Relaxed point defects in ThBa2Te4 (I-42d)

Each is one defect in a periodic cell, named by the atoms that it adds and removes. Nearby atoms may have rearranged, and its site needn't be the most stable one. Unless it was free, the lattice is the bulk crystal's, which may come from another functional.

Te in place of one Ba atom (Ba15Te33Th8, charge +1, atomic moments summing to 0.6 μB), relaxed in r2SCAN+rVV10:
56
Lattice="-9.8819 9.8819 0 9.8819 9.8819 0 0 9.8819 -10.1638" pbc="T T T"
Th 9.767 19.721 -10.081
Th 0.151 19.876 -10.079
Te 6.727 19.051 -9.765
Te 3.232 20.472 -9.773
Ba 3.812 17.242 -8.894
Ba -6.024 17.376 -8.916
Ba 6.106 22.285 -8.905
Te -4.48 21.064 -8.247
Te 3.08 14.094 -7.995
Te 6.675 15.326 -8.003
Te -3.11 15.6 -8.044
Te 3.146 24.074 -8.002
Th -0.063 24.666 -7.674
Th 0.016 14.844 -7.608
Te 0.716 8.071 -7.265
Te -0.682 11.671 -7.246
Te 0.71 17.978 -7.237
Te -0.729 21.553 -7.246
Ba -2.455 8.706 -6.37
Ba 2.473 20.931 -6.373
Ba 2.462 10.994 -6.294
Ba -2.46 18.655 -6.347
Te -4.197 11.669 -5.544
Te 4.221 18.007 -5.504
Te -5.617 17.934 -5.414
Te 5.642 11.766 -5.202
Th 4.942 14.921 -5.202
Th -4.915 14.802 -5.076
Te -8.043 14.12 -4.724
Te 1.84 14.137 -4.711
Te -1.788 15.512 -4.733
Te 8.084 15.497 -4.737
Ba 1.148 7.379 -3.801
Ba -1.096 12.363 -3.79
Ba 1.115 17.275 -3.797
Ba -1.049 22.244 -3.799
Te 1.829 10.554 -2.875
Te -1.819 19.066 -2.884
Te -1.789 9.151 -2.822
Th -4.912 9.96 -2.768
Te 1.792 20.432 -2.796
Th 4.936 9.797 -2.486
Te -4.249 13.025 -2.28
Te 5.661 12.969 -2.258
Te 4.294 16.697 -2.219
Te 4.257 6.738 -2.147
Ba 2.517 3.905 -1.263
Ba -2.452 6.014 -1.304
Ba 2.516 13.755 -1.282
Ba -2.484 15.841 -1.214
Te -0.647 3.108 -0.357
Te -0.628 13.01 -0.355
Te 0.7 16.664 -0.365
Te 0.669 6.811 -0.349
Te -3.088 9.532 -0.005
Te -6.697 10.636 -0.001

Te in place of one Ba atom (Ba15Te33Th8, charge -1, atomic moments summing to 0.6 μB), relaxed in r2SCAN+rVV10:
56
Lattice="-9.8819 9.8819 0 9.8819 9.8819 0 0 9.8819 -10.1638" pbc="T T T"
Th 0.06 19.846 -10.154
Te -3.115 19.282 -10.075
Te -6.869 20.438 -10.014
Te 6.735 19.057 -9.784
Te 3.178 20.459 -9.797
Ba 3.815 17.263 -8.901
Ba -6.012 17.397 -8.88
Ba 6.101 22.263 -8.881
Te 3.087 14.131 -8.007
Te 6.679 15.328 -8.005
Te -3.108 15.58 -8.034
Te 3.145 24.081 -8.009
Te -4.354 21.027 -7.943
Th -0.06 24.663 -7.675
Th 0.023 14.835 -7.634
Te 0.704 8.043 -7.266
Te -0.674 11.682 -7.263
Te 0.702 17.967 -7.267
Te -0.675 21.573 -7.263
Ba -2.454 8.719 -6.392
Ba 2.511 10.992 -6.41
Ba -2.451 18.661 -6.366
Ba 2.496 20.931 -6.404
Te -4.21 11.683 -5.501
Te 4.24 18.001 -5.506
Te -5.606 17.921 -5.384
Te 5.668 11.814 -5.16
Th 4.944 14.927 -5.193
Th -4.919 14.806 -5.042
Te -8.041 14.145 -4.719
Te 1.846 14.138 -4.719
Te -1.79 15.514 -4.719
Te 8.079 15.5 -4.73
Ba 1.135 7.406 -3.816
Ba -1.087 12.359 -3.82
Ba 1.116 17.29 -3.823
Ba -1.051 22.247 -3.813
Te 1.788 20.459 -3.026
Te -1.79 9.186 -2.947
Te 1.851 10.572 -2.925
Te -1.823 19.063 -2.906
Th -4.956 9.959 -2.641
Th 4.942 9.835 -2.467
Te -4.233 13.02 -2.225
Te 4.265 16.683 -2.21
Te 4.255 6.735 -2.128
Te 5.667 12.994 -2.129
Ba 2.524 3.829 -1.254
Ba -2.465 6.068 -1.307
Ba 2.51 13.747 -1.282
Ba -2.483 15.858 -1.208
Te -0.66 3.138 -0.378
Te 0.682 6.792 -0.385
Te -0.643 13.005 -0.388
Te 0.701 16.644 -0.391
Th -0.032 19.746 -0.029

Te in place of one Ba atom (Ba15Te33Th8, charge -3, atomic moments summing to 0.6 μB), relaxed in r2SCAN+rVV10:
56
Lattice="-9.8819 9.8819 0 9.8819 9.8819 0 0 9.8819 -10.1638" pbc="T T T"
Th -0.062 19.817 -10.148
Te 6.755 19.09 -9.754
Te -3.141 19.167 -9.841
Te -6.86 20.438 -9.848
Te 3.092 20.503 -9.746
Ba 3.761 17.346 -8.97
Ba -6.094 17.329 -8.886
Ba -3.764 12.343 -8.742
Te 2.893 14.278 -8.264
Te 6.811 15.582 -8.263
Te -3.162 15.575 -8.056
Te 3.127 24.024 -8.017
Th -0.066 14.858 -7.684
Te -4.262 22.001 -7.735
Th -0.043 24.68 -7.747
Te 0.668 8.058 -7.282
Te 0.593 17.992 -7.288
Te -0.576 21.616 -7.25
Te -0.619 11.667 -7.24
Ba -2.499 8.721 -6.355
Ba 2.633 11.009 -6.433
Ba -2.563 18.856 -6.423
Ba 2.529 20.822 -6.332
Th 5.046 14.552 -5.859
Te 4.249 17.753 -5.572
Te -5.631 17.876 -5.495
Te -4.234 11.651 -5.408
Th -4.919 14.806 -5.088
Te 5.639 11.61 -4.803
Te 1.941 14.117 -4.843
Te 8.016 15.422 -4.841
Te -1.777 15.513 -4.782
Te -8.042 14.14 -4.739
Ba 1.104 7.415 -3.868
Ba 1.171 17.254 -3.881
Ba -1.04 12.357 -3.846
Ba -1.053 22.233 -3.763
Te -1.808 9.211 -2.968
Te 1.83 20.413 -2.962
Te 1.86 10.542 -2.913
Te -1.776 19.047 -2.885
Th -4.9 9.94 -2.366
Th 4.957 9.902 -2.277
Te 4.245 6.749 -2.182
Te -4.204 13.048 -2.174
Te 4.201 16.815 -2.073
Te 5.722 12.965 -1.839
Ba -2.529 6.088 -1.374
Ba -7.377 13.679 -1.361
Ba 2.549 13.767 -1.358
Ba -2.45 15.903 -1.37
Te 0.624 6.818 -0.453
Te -0.612 13.025 -0.423
Te 0.684 16.634 -0.414
Te -0.64 3.148 -0.35
Th 0 19.75 -0.043

Te in place of one Th atom (Ba16Te33Th7, charge +2), loosely relaxed in r2SCAN+rVV10:
56
Lattice="-9.8819 9.8819 0 9.8819 9.8819 0 0 9.8819 -10.1638" pbc="T T T"
Th -0.003 19.759 -10.115
Te -3.177 19.136 -9.867
Te 3.351 20.345 -9.863
Te 6.465 19.199 -9.803
Te 9.435 19.268 -9.544
Ba -6.073 17.239 -9.021
Ba -3.759 12.5 -8.922
Ba 3.752 17.144 -8.867
Ba -3.794 22.295 -8.95
Te 3.116 14.001 -7.991
Te 6.779 15.543 -7.987
Te -3.17 15.603 -7.975
Te 3.108 24.003 -8.024
Th -0.037 14.823 -7.634
Th -0.016 24.61 -7.551
Te 0.687 17.973 -7.221
Te -0.683 21.522 -7.202
Te 0.937 8.051 -7.149
Te -0.724 11.748 -7.14
Ba 2.561 20.861 -6.468
Ba -2.399 8.759 -6.388
Ba -2.536 18.645 -6.404
Ba 2.431 11.07 -6.28
Te -5.778 17.931 -5.555
Te -4.199 11.703 -5.512
Te 5.629 11.703 -5.509
Te 4.295 17.959 -5.52
Th -4.927 14.811 -5.099
Th 4.963 14.82 -5.077
Te -8.068 14.038 -4.732
Te 1.808 14.214 -4.699
Te -1.81 15.517 -4.745
Te 8.106 15.451 -4.705
Ba 1.116 7.321 -3.717
Ba -1.098 12.412 -3.747
Ba 1.066 17.354 -3.719
Ba -1.12 22.172 -3.637
Te -1.988 18.978 -3.002
Te -1.695 9.165 -2.928
Te 1.769 10.562 -2.88
Te -7.896 10.708 -2.778
Th -4.748 9.857 -2.749
Th 4.917 9.902 -2.645
Te 4.233 16.638 -2.263
Te 4.207 6.774 -2.225
Te -4.236 13.027 -2.249
Te 5.661 13.016 -2.212
Ba 2.489 3.904 -1.252
Ba -2.486 6.07 -1.268
Ba 2.532 13.666 -1.311
Ba -2.569 15.927 -1.308
Te 0.664 6.79 -0.314
Te -6.723 10.412 -0.293
Te -0.617 13.047 -0.305
Te -0.633 3.228 -0.211
Te 0.505 16.587 -0.204

Te in place of one Th atom (Ba16Te33Th7, charge +4), relaxed in r2SCAN+rVV10:
56
Lattice="-9.8819 9.8819 0 9.8819 9.8819 0 0 9.8819 -10.1638" pbc="T T T"
Th -0.064 19.733 -10.146
Te -0.476 13.167 -9.973
Te 3.408 20.327 -9.916
Te -3.167 19.125 -9.847
Te 6.251 19.24 -9.838
Te -0.475 28.764 -9.8
Ba -6.071 17.237 -9.006
Ba -3.847 12.583 -8.928
Ba 3.721 17.117 -8.869
Ba -3.79 22.282 -8.929
Te 6.773 15.53 -7.981
Te 3.088 24.013 -8.013
Te 3.109 14.013 -7.943
Te -3.144 15.64 -7.923
Te -0.766 11.849 -7.54
Th -0.034 24.566 -7.512
Th 0.015 15.043 -7.442
Te 0.853 8.103 -7.294
Te 0.719 18.084 -7.222
Te -0.687 21.51 -7.206
Ba 7.433 18.61 -6.471
Ba 2.605 20.906 -6.451
Ba 2.431 11.071 -6.325
Ba -2.532 18.674 -6.342
Te -4.102 11.717 -5.537
Te 5.627 11.704 -5.48
Te -5.781 17.956 -5.548
Te 4.277 17.973 -5.508
Th -4.924 14.841 -5.102
Th 4.969 14.838 -5.091
Te -8.065 14.035 -4.709
Te 1.801 14.21 -4.677
Te 8.105 15.465 -4.699
Te -1.801 15.572 -4.678
Ba 1.103 7.331 -3.753
Ba -1.078 12.429 -3.755
Ba 1.102 17.375 -3.701
Ba -1.132 22.176 -3.697
Te -1.702 9.173 -2.962
Te 1.76 10.561 -2.874
Th -4.729 9.858 -2.759
Te -7.868 10.734 -2.757
Te -1.909 18.992 -2.822
Th 4.9 9.896 -2.658
Te 4.182 6.773 -2.251
Te -4.206 13.009 -2.257
Te 4.219 16.644 -2.259
Te 5.74 13.017 -2.201
Ba 2.584 3.901 -1.251
Ba -2.546 6.116 -1.26
Ba 2.597 13.629 -1.33
Ba -2.634 15.9 -1.272
Te 0.609 6.683 -0.298
Te -6.713 10.411 -0.286
Te -0.59 13.002 -0.317
Te 0.477 16.3 -0.234

Te in place of one Th atom (Ba16Te33Th7, charge -2), relaxed in r2SCAN+rVV10:
56
Lattice="-9.8819 9.8819 0 9.8819 9.8819 0 0 9.8819 -10.1638" pbc="T T T"
Te 0.033 9.919 -10.157
Te 6.828 19.127 -9.963
Te -6.833 20.385 -9.959
Te -3.172 19.114 -9.879
Te 3.159 20.413 -9.871
Ba -6.114 17.298 -8.907
Ba 3.84 17.273 -8.911
Ba 6.109 22.21 -8.903
Ba -3.841 22.256 -8.898
Te 3.117 14.128 -7.972
Te -3.159 15.503 -8.008
Te 6.763 15.517 -7.977
Te 3.159 24.011 -7.998
Th -0.019 14.81 -7.524
Th 0.017 24.719 -7.53
Te 0.706 17.966 -7.202
Te -0.716 21.557 -7.204
Te 0.793 7.841 -6.936
Te -0.796 11.917 -6.935
Ba -2.351 8.816 -6.493
Ba 2.354 10.948 -6.479
Ba -2.534 18.624 -6.512
Ba 2.53 20.903 -6.511
Te -4.24 11.715 -5.461
Te 5.536 11.692 -5.508
Te -5.637 17.925 -5.459
Te 4.359 17.947 -5.523
Th -4.937 14.822 -5.087
Th 4.947 14.823 -5.082
Te -8.043 14.125 -4.71
Te 1.818 14.234 -4.652
Te 8.076 15.404 -4.651
Te -1.828 15.511 -4.713
Ba 1.139 7.343 -3.655
Ba -1.13 12.414 -3.662
Ba 1.063 17.405 -3.671
Ba -1.062 22.115 -3.675
Te -2.034 18.969 -3.235
Te 2.039 20.556 -3.237
Te -1.787 9.177 -2.954
Te 1.793 10.579 -2.955
Th -4.957 9.9 -2.667
Th 4.962 9.862 -2.641
Te 4.246 6.729 -2.164
Te -4.238 13.028 -2.161
Te 5.646 12.995 -2.182
Te 4.233 16.651 -2.196
Ba 2.476 3.781 -1.27
Ba -2.5 6.047 -1.261
Ba 2.496 13.721 -1.257
Ba -2.462 15.986 -1.269
Te 0.638 6.702 -0.286
Te -0.637 13.042 -0.29
Te -0.595 3.063 -0.208
Te 0.617 16.68 -0.206
Th 0.004 9.884 -0.009

Te in place of one Th atom (Ba16Te33Th7, charge -4), relaxed in r2SCAN+rVV10:
56
Lattice="-9.8819 9.8819 0 9.8819 9.8819 0 0 9.8819 -10.1638" pbc="T T T"
Th 0.011 19.799 -10.141
Te 6.369 18.84 -9.933
Te -6.512 20.453 -9.929
Te -3.058 19.045 -9.82
Te 3.089 20.448 -9.815
Ba 6.325 22.115 -9.024
Ba 3.689 17.222 -8.878
Ba -6.147 17.308 -8.929
Ba -3.768 22.206 -8.898
Te -3.174 15.482 -7.96
Te 6.76 15.458 -7.958
Te 3.209 23.982 -7.99
Te 3.128 14.097 -7.932
Th 0.052 24.703 -7.614
Th 0.007 14.87 -7.371
Te -0.681 21.556 -7.194
Te 0.706 17.979 -7.101
Te 0.761 7.893 -7.039
Te -0.702 11.916 -6.994
Ba -2.402 8.77 -6.538
Ba 2.436 10.93 -6.528
Ba -2.535 18.602 -6.456
Ba 2.561 20.901 -6.455
Te -4.181 11.7 -5.521
Te 5.589 11.675 -5.491
Te -5.658 17.896 -5.462
Te 4.343 17.9 -5.492
Th -4.933 14.788 -5.13
Th 4.976 14.794 -5.085
Te -8.045 14.086 -4.712
Te -1.818 15.489 -4.67
Te 1.852 14.192 -4.612
Te 8.085 15.398 -4.646
Ba 1.136 7.338 -3.738
Ba -1.098 12.357 -3.722
Ba 1.085 17.358 -3.594
Ba -1.088 22.07 -3.613
Te -2.06 18.871 -3.185
Te 2.056 20.51 -3.194
Te -1.809 9.162 -3
Te 1.826 10.559 -2.983
Th -4.933 9.897 -2.566
Th 4.923 9.77 -2.536
Te 4.219 6.623 -2.204
Te -4.157 13.012 -2.212
Te 5.656 12.989 -2.174
Te 4.232 16.633 -2.17
Ba -2.52 6.154 -1.276
Ba -7.302 13.57 -1.271
Ba 2.499 13.654 -1.227
Ba -2.454 15.957 -1.224
Te 9.101 10.912 -0.433
Te 0.68 6.853 -0.338
Te -0.688 12.965 -0.346
Te 0.706 16.433 -0.232
Te -0.471 3.713 -0.134

Te in place of one Th atom (Ba16Te33Th7, charge -6), relaxed in r2SCAN+rVV10:
56
Lattice="-9.8819 9.8819 0 9.8819 9.8819 0 0 9.8819 -10.1638" pbc="T T T"
Th -0.043 19.808 -9.953
Te -6.512 20.49 -9.909
Te -3.122 19.037 -9.833
Te 8.77 19.373 -9.616
Te 2.791 20.572 -9.489
Ba -6.125 17.28 -9.009
Ba 6.365 22.059 -8.989
Ba -3.754 22.282 -8.967
Ba 3.64 17.296 -8.915
Te 3.122 14.133 -7.991
Te -3.17 15.469 -8.016
Te 6.74 15.562 -8.017
Te 3.252 23.983 -7.919
Th -0.042 14.831 -7.602
Th 0.086 24.68 -7.609
Te 0.694 17.924 -7.082
Te -0.748 21.581 -7.111
Te 0.835 7.781 -6.995
Te -0.71 11.981 -6.891
Ba -2.326 8.783 -6.557
Ba 2.391 10.933 -6.601
Ba -2.512 18.59 -6.485
Ba 2.478 20.948 -6.264
Te 5.566 11.739 -5.657
Te -5.656 17.857 -5.644
Te -4.188 11.674 -5.474
Te 4.341 17.941 -5.53
Th -4.895 14.781 -5.089
Th 4.965 14.837 -5.099
Te -8.036 14.113 -4.67
Te 8.085 15.44 -4.691
Te -1.815 15.528 -4.667
Te 1.906 14.174 -4.629
Ba 1.171 7.372 -3.709
Ba -1.075 12.403 -3.652
Ba 1.145 17.313 -3.621
Ba -1.018 22.2 -3.585
Te -1.852 19.032 -3.266
Th 5.019 9.78 -3.07
Te -1.802 9.177 -3.011
Te 1.916 10.556 -3.006
Te 1.987 20.48 -3.005
Th -4.903 9.92 -2.544
Te 4.279 6.62 -2.348
Te 5.672 12.967 -2.275
Te -4.181 13.051 -2.194
Te 4.317 16.614 -2.222
Ba -2.436 6.097 -1.272
Ba 2.515 3.761 -1.236
Ba 2.566 13.538 -1.218
Ba -2.358 16.361 -1.133
Te 0.693 6.871 -0.338
Te -0.69 12.975 -0.322
Te 0.868 16.264 -0.259
Te -0.611 3.424 -0.233
Te 5.793 9.282 -0.248

Te in place of one Th atom (Ba16Te33Th7, charge +3, atomic moments summing to 0.6 μB), relaxed in r2SCAN+rVV10:
56
Lattice="-9.8819 9.8819 0 9.8819 9.8819 0 0 9.8819 -10.1638" pbc="T T T"
Te -0.483 13.137 -9.967
Te -3.191 19.141 -9.884
Te 6.477 19.17 -9.896
Te 3.252 20.358 -9.875
Te 9.331 19.052 -9.788
Ba -6.08 17.242 -8.965
Ba 3.773 17.179 -8.871
Ba -3.778 22.303 -8.944
Ba 5.994 22.372 -8.946
Te 6.784 15.543 -7.981
Te -3.167 15.576 -7.952
Te 3.084 24.01 -8.008
Te 3.117 14.052 -7.947
Te -0.796 11.884 -7.484
Th 0.017 15.046 -7.452
Th -0.02 24.621 -7.481
Te 0.726 18.081 -7.206
Te -0.687 21.535 -7.217
Te 0.936 7.934 -7.033
Ba -2.37 8.724 -6.473
Ba -2.553 18.664 -6.461
Ba 2.415 11.031 -6.395
Ba 2.586 20.899 -6.438
Te -4.109 11.688 -5.531
Te 5.594 11.711 -5.522
Te -5.728 17.934 -5.509
Te 4.316 17.982 -5.495
Th -4.919 14.822 -5.102
Th 4.958 14.834 -5.09
Te -8.051 14.013 -4.68
Te 1.798 14.209 -4.686
Te 8.086 15.449 -4.665
Te -1.806 15.556 -4.716
Ba -1.075 12.416 -3.767
Ba 1.121 7.3 -3.675
Ba 1.07 17.382 -3.691
Ba -1.152 22.152 -3.709
Te -2.008 18.967 -3.114
Te -1.7 9.167 -2.954
Te 1.776 10.572 -2.957
Th -4.735 9.847 -2.731
Th 4.914 9.889 -2.7
Te -7.89 10.724 -2.718
Te -4.211 13.01 -2.261
Te 4.212 6.764 -2.214
Te 5.711 13.008 -2.207
Te 4.196 16.64 -2.238
Ba 2.556 13.627 -1.322
Ba -2.574 15.92 -1.313
Ba 2.584 3.896 -1.228
Ba -2.561 6.109 -1.241
Te 0.603 6.671 -0.259
Te -0.616 13.025 -0.345
Te -6.726 10.405 -0.245
Te 0.499 16.499 -0.18
Th 0.004 9.903 -0.008

Te in place of one Th atom (Ba16Te33Th7, charge +1, atomic moments summing to 0.6 μB), loosely relaxed in r2SCAN+rVV10:
56
Lattice="-9.8819 9.8819 0 9.8819 9.8819 0 0 9.8819 -10.1638" pbc="T T T"
Th 0.03 19.79 -10.117
Te -3.225 19.159 -9.886
Te 6.497 19.162 -9.908
Te 3.231 20.391 -9.823
Te 9.321 19.259 -9.693
Ba -6.106 17.233 -8.956
Ba -3.776 22.322 -8.953
Ba -3.766 12.455 -8.927
Ba 3.761 17.189 -8.859
Te 3.122 14.027 -7.987
Te -3.187 15.579 -7.984
Te 6.781 15.56 -7.991
Te 3.108 23.988 -8.007
Th -0.041 14.83 -7.633
Th -0.007 24.647 -7.51
Te 0.706 17.974 -7.192
Te -0.685 21.534 -7.196
Te -0.734 11.807 -7.118
Te 0.913 7.884 -7.004
Ba -2.525 18.646 -6.463
Ba -2.345 8.775 -6.438
Ba 2.407 10.996 -6.377
Ba 2.545 20.866 -6.423
Te -4.198 11.698 -5.509
Te 5.599 11.707 -5.538
Te -5.68 17.934 -5.499
Te 4.333 17.968 -5.509
Th -4.92 14.815 -5.089
Th 4.959 14.82 -5.074
Te -1.806 15.518 -4.752
Te -8.049 14.024 -4.695
Te 1.822 14.211 -4.692
Te 8.089 15.446 -4.679
Ba -1.095 12.413 -3.753
Ba 1.145 7.306 -3.677
Ba 1.068 17.347 -3.718
Ba 8.761 12.291 -3.628
Te -1.99 18.977 -3.114
Te -1.687 9.165 -2.933
Te 1.791 10.569 -2.934
Th -4.738 9.851 -2.75
Th 4.937 9.888 -2.719
Te -7.903 10.681 -2.726
Te -4.243 13.036 -2.25
Te 4.219 6.768 -2.195
Te 5.647 13.007 -2.221
Te 4.218 16.642 -2.238
Ba -2.493 6.085 -1.258
Ba 2.523 13.657 -1.303
Ba -2.546 15.93 -1.327
Ba 2.482 3.901 -1.229
Te 0.658 6.81 -0.285
Te -6.65 10.392 -0.259
Te -0.624 13.053 -0.319
Te -0.655 3.272 -0.227
Te 0.507 16.627 -0.191

Te in place of one Th atom (Ba16Te33Th7, charge -1, atomic moments summing to 0.6 μB), relaxed in r2SCAN+rVV10:
56
Lattice="-9.8819 9.8819 0 9.8819 9.8819 0 0 9.8819 -10.1638" pbc="T T T"
Te -3.173 19.112 -9.856
Te 6.801 19.132 -9.93
Te -6.816 20.376 -9.922
Te 3.159 20.415 -9.853
Ba -6.088 17.276 -8.913
Ba 3.828 17.266 -8.9
Ba 6.098 22.234 -8.897
Ba -3.827 22.263 -8.893
Te 3.127 14.126 -7.971
Te -3.149 15.514 -8.001
Te 6.763 15.525 -7.975
Te 3.15 24.002 -7.995
Th -0.012 14.81 -7.553
Th 0.015 24.707 -7.562
Te 0.704 17.963 -7.211
Te -0.705 21.556 -7.219
Te 0.814 7.905 -7.042
Te -0.768 11.873 -7.005
Ba -2.37 8.801 -6.461
Ba -2.519 18.635 -6.476
Ba 2.522 20.891 -6.467
Ba 2.4 10.979 -6.44
Te -4.237 11.707 -5.453
Te 5.573 11.697 -5.491
Te -5.642 17.935 -5.453
Te 4.338 17.955 -5.501
Th -4.938 14.817 -5.084
Th 4.951 14.828 -5.079
Te -8.054 14.127 -4.714
Te 1.822 14.209 -4.669
Te 8.084 15.438 -4.672
Te -1.822 15.517 -4.716
Ba 1.123 7.358 -3.697
Ba -1.127 12.404 -3.699
Ba 1.082 17.369 -3.704
Ba -1.084 22.15 -3.712
Te -1.995 18.972 -3.14
Te 1.974 20.546 -3.144
Te -1.796 9.181 -2.937
Te 1.786 10.573 -2.939
Th -4.954 9.894 -2.634
Th 4.943 9.872 -2.609
Te 4.229 6.743 -2.165
Te -4.235 13.017 -2.163
Te 5.652 12.998 -2.181
Te 4.227 16.649 -2.197
Ba 2.491 3.798 -1.266
Ba -2.506 6.061 -1.271
Ba 2.504 13.709 -1.265
Ba -2.491 15.963 -1.266
Te -0.597 3.085 -0.25
Te 0.634 6.703 -0.302
Te -0.637 13.043 -0.304
Te 0.612 16.635 -0.241
Th 0.002 9.883 -0.009
Te 0.005 19.768 -0.049

Te in place of one Th atom (Ba16Te33Th7, charge -3, atomic moments summing to 0.6 μB), relaxed in r2SCAN+rVV10:
56
Lattice="-9.8819 9.8819 0 9.8819 9.8819 0 0 9.8819 -10.1638" pbc="T T T"
Th 0.005 19.766 -10.154
Te 6.556 18.997 -9.963
Te -6.526 20.474 -9.918
Te -3.08 19.053 -9.841
Te 3.104 20.428 -9.825
Ba -6.153 17.316 -8.937
Ba 3.768 17.252 -8.888
Ba -3.77 22.224 -8.892
Ba 6.168 22.19 -8.926
Te -3.159 15.502 -7.983
Te 6.764 15.501 -7.976
Te 3.204 23.988 -7.981
Te 3.136 14.124 -7.942
Th 0.045 24.71 -7.613
Th 0.011 14.86 -7.406
Te -0.693 21.561 -7.188
Te 0.716 17.976 -7.141
Te 0.761 7.895 -7.035
Te -0.75 11.915 -6.996
Ba -2.388 8.783 -6.486
Ba 2.41 10.944 -6.529
Ba -2.536 18.608 -6.49
Ba 2.537 20.896 -6.438
Te -4.204 11.695 -5.476
Te 5.574 11.682 -5.485
Te -5.663 17.9 -5.472
Te 4.334 17.914 -5.49
Th -4.931 14.8 -5.11
Th 4.967 14.809 -5.077
Te -8.035 14.088 -4.7
Te 8.083 15.386 -4.653
Te -1.814 15.49 -4.693
Te 1.846 14.183 -4.627
Ba 1.132 7.331 -3.725
Ba -1.106 12.362 -3.716
Ba 1.083 17.353 -3.619
Ba -1.082 22.061 -3.615
Te -2.076 18.867 -3.232
Te 2.023 20.514 -3.15
Te -1.801 9.155 -2.973
Te 1.809 10.555 -2.98
Th 4.919 9.812 -2.629
Th -4.935 9.904 -2.555
Te 4.24 6.683 -2.178
Te -4.167 13.03 -2.197
Te 4.229 16.63 -2.181
Te 5.664 12.97 -2.149
Ba -2.526 6.124 -1.286
Ba -7.298 13.615 -1.261
Ba 2.493 13.656 -1.236
Ba -2.437 15.959 -1.244
Te 9.253 10.677 -0.371
Te 0.67 6.737 -0.307
Te -0.673 12.947 -0.335
Te -0.529 3.544 -0.174
Te 0.698 16.45 -0.239

Te in place of one Th atom (Ba16Te33Th7, charge -5, atomic moments summing to 0.5 μB), relaxed in r2SCAN+rVV10:
56
Lattice="-9.8819 9.8819 0 9.8819 9.8819 0 0 9.8819 -10.1638" pbc="T T T"
Th -0.029 19.791 -10.011
Te -6.533 20.486 -9.91
Te -3.113 19.048 -9.819
Te 8.677 19.246 -9.629
Te 2.848 20.542 -9.552
Ba -6.119 17.286 -9
Ba -3.764 22.28 -8.963
Ba 3.661 17.278 -8.918
Ba 6.305 22.122 -8.946
Te 3.13 14.131 -7.992
Te -3.165 15.492 -8.003
Te 6.754 15.561 -8.011
Te 3.253 23.983 -7.931
Th -0.032 14.82 -7.608
Th 0.09 24.686 -7.63
Te 0.697 17.925 -7.114
Te -0.727 21.584 -7.143
Te 0.836 7.826 -7.021
Te -0.711 11.951 -6.907
Ba 2.412 10.958 -6.582
Ba -2.338 8.77 -6.483
Ba -2.497 18.6 -6.483
Ba 2.487 20.935 -6.295
Te 5.587 11.737 -5.633
Te -5.645 17.884 -5.616
Te -4.196 11.683 -5.459
Te 4.33 17.942 -5.526
Th -4.9 14.798 -5.08
Th 4.969 14.841 -5.087
Te -8.037 14.12 -4.688
Te -1.807 15.526 -4.676
Te 8.089 15.452 -4.687
Te 1.899 14.178 -4.644
Ba 1.165 7.377 -3.723
Ba -1.083 12.411 -3.664
Ba 1.145 17.319 -3.631
Ba -1.026 22.198 -3.607
Te -1.879 19.025 -3.245
Te -1.792 9.191 -2.974
Th 5.003 9.813 -3.029
Te 1.894 10.566 -3.018
Te 1.983 20.491 -3.027
Th -4.917 9.927 -2.539
Te 4.27 6.652 -2.318
Te 5.671 12.967 -2.257
Te -4.193 13.07 -2.188
Te 4.319 16.619 -2.218
Ba -2.436 6.093 -1.267
Ba 2.492 3.763 -1.241
Ba 2.559 13.55 -1.234
Ba -2.37 16.264 -1.167
Te 0.702 6.844 -0.349
Te -0.686 12.973 -0.326
Te 0.869 16.269 -0.267
Te -0.636 3.388 -0.232
Te 5.922 9.296 -0.17

Ba in place of one Te atom (Ba17Te31Th8, charge +2, atomic moments summing to 0.9 μB), relaxed in r2SCAN+rVV10:
56
Lattice="-9.8819 9.8819 0 9.8819 9.8819 0 0 9.8819 -10.1638" pbc="T T T"
Th 0.014 9.896 -10.147
Te 0.649 16.75 -10.121
Te -3.174 19.103 -9.871
Te 6.797 19.08 -9.886
Te -6.766 20.491 -9.811
Te 2.971 20.339 -9.593
Ba 4.081 17.194 -9.117
Ba -6.067 17.32 -8.949
Ba -3.828 22.238 -8.887
Ba 6.011 22.187 -8.915
Te 3.109 14.171 -7.979
Te -3.159 15.477 -8.017
Te 6.795 15.474 -7.981
Te 3.148 24.088 -7.965
Th -0.105 14.537 -7.617
Th 0.013 24.732 -7.553
Te -0.748 11.519 -7.251
Te -0.606 21.334 -7.294
Te 0.665 8.048 -7.197
Ba 0.976 18.23 -7.143
Ba -2.638 18.58 -6.452
Ba 2.467 11.001 -6.366
Ba 7.32 18.575 -6.368
Ba 2.635 21.227 -6.229
Te 4.023 17.917 -5.63
Te 5.64 11.682 -5.475
Te -5.689 17.96 -5.482
Te -4.125 11.724 -5.411
Th 4.908 14.807 -5.12
Th -4.906 14.856 -5.087
Te -1.764 15.538 -4.768
Te 1.818 14.105 -4.704
Te -8.096 14.228 -4.676
Te 8.05 15.487 -4.701
Ba -1.118 22.194 -3.857
Ba -1.093 12.38 -3.776
Ba 1.079 7.453 -3.724
Ba 1.141 17.161 -3.528
Te -1.857 9.185 -2.996
Te -1.797 19.016 -3.036
Te 1.872 10.609 -2.909
Te 1.807 20.413 -2.946
Th 4.993 9.885 -2.666
Th -4.934 9.945 -2.48
Te 4.247 6.739 -2.274
Te -4.262 13.049 -2.153
Te 5.632 12.972 -2.181
Te 4.318 16.639 -2.241
Ba 2.439 3.841 -1.258
Ba -2.43 6.065 -1.258
Ba -2.455 15.96 -1.312
Ba 2.508 13.685 -1.215
Te -0.719 3.091 -0.395
Th -0.114 10.081 -0.257
Te -0.706 13.151 -0.317
Te 0.694 16.63 -0.266
